Relaxed structures from a DFT study of Al substituting for Ir at the metastable form of the coincidence interface of IrAl(110) with O-terminated α-quartz SiO2(0001)

They can include metastable forms and reference structures, such as a clean host or a free molecule. Learned potentials proposed many of the starting structures, and made any amorphous part.

A slab (Al63Ir63O72Si30), relaxed in r2SCAN with the first 38 atoms held:
228
Lattice="0 8.4671 0 -14.9678 0 0 0 0 36.99" pbc="T T F"
Si -12.256 1.557 15.006
Si -9.775 5.786 15.06
Si -14.774 5.717 15.226
Si -7.332 1.705 15.258
Si -2.222 1.683 15.301
Si -4.748 5.97 15.283
O -13.635 0.93 15.491
O -1.036 4.882 15.821
O -11.019 5.281 15.92
O -5.954 1.797 16.132
O -8.52 5.962 16.1
O -3.39 6.124 16.163
O -8.517 1.455 16.341
O -11.308 1.643 16.339
O -3.344 1.231 16.429
O -0.981 1.627 16.401
O -5.862 5.511 16.428
O -13.757 5.891 16.5
Al -14.227 0.885 17.113
Al -2.142 5.131 17.144
Al -4.931 0.855 17.307
Al -7.631 5.021 17.32
Al -10.831 0.613 17.726
Al -10.921 5.033 17.654
Al -1.972 0.691 17.846
Al -7.91 0.736 17.88
Al -13.835 4.81 17.919
Ir -12.252 2.88 18.032
Al -4.904 4.964 17.968
Ir -9.26 7.102 18.038
Ir -6.34 2.924 18.108
Ir -0.523 2.973 18.095
Ir -9.247 3.054 18.079
Ir -3.344 3.057 18.126
Ir -12.515 7.248 18.087
Ir -3.443 7.165 18.106
Ir -0.326 7.245 18.101
Ir -6.288 7.28 18.102
O -8.823 2.943 6.514
O -11.4 7.224 6.54
O -6.113 7.232 6.505
O -13.986 2.887 6.645
O -3.603 3.046 6.628
O -1.392 7.305 6.618
O -4.645 2.225 7.548
O -7.117 6.481 7.523
O -12.219 6.382 7.647
O -2.305 6.43 7.621
O -9.699 2.211 7.656
O -14.856 2.104 7.755
Si -8.728 3.46 8.043
Si -11.312 7.656 8.095
Si -6.173 7.695 8.052
Si -13.908 3.353 8.193
Si -3.755 3.423 8.192
Si -1.392 7.646 8.199
O -6.814 0.612 8.505
O -9.347 4.846 8.514
O -12.022 0.499 8.654
O -14.569 4.711 8.7
O -4.458 4.765 8.686
O -2.096 0.48 8.791
O -7.455 3.128 8.979
O -10 7.355 8.99
O -12.631 3.024 9.12
O -5.005 7.323 9.102
O -0.152 7.262 9.154
O -2.623 3.027 9.273
Si -6.963 1.737 9.644
Si -9.471 5.976 9.654
Si -12.077 1.651 9.778
Si -14.568 5.886 9.802
Si -4.513 5.941 9.781
Si -2.114 1.629 9.915
O -10.607 1.923 10.39
O -5.556 2.002 10.403
O -13.083 6.158 10.368
O -8.04 6.237 10.368
O -3.057 6.185 10.443
O -0.65 1.861 10.549
O -8.054 1.231 10.718
O -10.544 5.466 10.75
O -13.096 1.177 10.948
O -0.592 5.446 11.015
O -5.554 5.53 10.951
O -3.145 1.183 11.089
Si -9.488 1.391 11.431
Si -11.98 5.673 11.451
Si -7.048 5.703 11.533
Si -4.633 1.497 11.634
Si -2.061 5.715 11.629
Si -14.519 1.442 11.662
O -9.902 8.415 12.018
O -12.437 4.267 12.088
O -7.543 4.273 12.09
O -5.275 0.181 12.308
O -2.628 4.378 12.338
O -0.024 0.105 12.433
O -9.36 2.456 12.638
O -11.878 6.798 12.604
O -14.399 2.647 12.729
O -2.004 6.877 12.747
O -4.554 2.641 12.775
O -7.028 6.758 12.764
Si -10.859 7.891 13.215
Si -13.342 3.729 13.312
Si -8.479 3.65 13.254
Si -6.183 7.948 13.445
Si -3.591 3.735 13.457
Si -1.032 7.917 13.507
O -11.649 0.682 13.802
O -9.445 4.784 13.837
O -14.137 4.96 13.961
O -7.189 0.518 14.159
O -1.99 0.579 14.171
O -4.541 4.837 14.16
O -12.412 3.056 14.43
O -9.994 7.246 14.4
O -7.555 3.094 14.463
O -2.667 3.042 14.598
O -5.19 7.35 14.589
O -0.245 7.177 14.693
Ir -9.378 0.671 20.046
Al -13.837 2.768 19.978
Al -10.839 2.796 20.021
Al -10.865 7.022 19.959
Al -1.87 7.026 20.028
Ir -12.342 0.679 20.083
Ir -6.377 0.693 20.106
Ir -3.382 0.686 20.085
Ir -0.399 0.718 20.093
Al -7.86 2.806 20.062
Al -4.868 2.783 20.082
Al -1.897 2.816 20.117
Ir -12.361 4.908 20.05
Ir -9.38 4.924 20.072
Ir -6.384 4.921 20.088
Ir -3.37 4.94 20.131
Ir -0.376 4.913 20.074
Al -13.872 7.048 20.099
Al -7.862 7.017 20.053
Al -4.876 7.049 20.108
Al -13.851 0.695 22.149
Al -10.887 0.684 22.136
Al -7.874 0.685 22.132
Al -13.866 4.914 22.121
Al -10.855 4.921 22.12
Al -7.891 4.922 22.137
Al -4.883 4.921 22.145
Al -4.869 0.688 22.166
Al -1.886 0.692 22.151
Ir -12.36 2.808 22.176
Ir -9.374 2.784 22.171
Ir -6.374 2.8 22.201
Ir -3.387 2.8 22.212
Ir -0.376 2.79 22.198
Al -1.867 4.923 22.158
Ir -12.357 7.019 22.181
Ir -9.383 7.043 22.173
Ir -6.381 7.029 22.193
Ir -3.372 7.034 22.209
Ir -0.393 7.05 22.185
Ir -0.38 4.917 24.249
Ir -12.368 0.689 24.29
Ir -9.375 0.678 24.258
Ir -6.374 0.672 24.265
Ir -3.374 0.676 24.299
Ir -0.388 0.676 24.301
Al -13.852 2.792 24.299
Al -10.859 2.795 24.294
Al -7.875 2.799 24.27
Al -4.875 2.788 24.338
Al -1.882 2.788 24.303
Ir -12.358 4.909 24.268
Ir -9.376 4.915 24.254
Ir -6.378 4.911 24.266
Ir -3.382 4.903 24.274
Al -13.861 7.042 24.278
Al -10.882 7.042 24.295
Al -7.879 7.031 24.281
Al -4.875 7.031 24.293
Al -1.875 7.037 24.304
Ir -0.392 2.834 26.348
Ir -9.383 7.041 26.349
Al -10.843 0.689 26.417
Al -7.871 0.668 26.359
Al -4.904 0.676 26.424
Ir -12.345 2.778 26.402
Ir -9.338 2.801 26.365
Ir -6.416 2.785 26.374
Ir -3.382 2.771 26.417
Al -13.835 4.92 26.38
Al -10.874 4.926 26.379
Al -7.874 4.925 26.378
Al -4.879 4.906 26.382
Al -1.929 4.91 26.386
Ir -6.367 7.032 26.357
Ir -3.373 7.04 26.359
Ir -0.382 7.016 26.372
Ir -12.39 7.072 26.383
Al -13.926 0.689 26.522
Al -1.846 0.701 26.535
Ir -3.379 4.91 28.449
Ir -0.433 4.853 28.411
Ir -12.392 4.954 28.434
Ir -9.349 5.004 28.4
Ir -6.406 4.974 28.403
Ir -9.318 0.616 28.452
Ir -6.423 0.607 28.471
Ir -3.498 0.609 28.528
Al -4.978 2.862 28.543
Ir -12.268 0.709 28.567
Al -13.732 2.877 28.599
Al -10.734 2.9 28.567
Al -4.864 6.945 28.592
Al -10.889 6.997 28.555
Al -7.863 7.042 28.615
Al -1.844 7.068 28.553
Ir -14.042 7.216 28.725
Ir -1.379 2.263 28.788
Ir -7.881 2.768 28.851
Ir -14.643 0.898 29.696
Al -1.939 4.178 30.267
Al -13.902 5.428 30.33
Al -10.697 0.698 30.409
Al -7.881 4.575 30.363
Al -5.156 0.758 30.479
Al -2.789 1.678 30.713
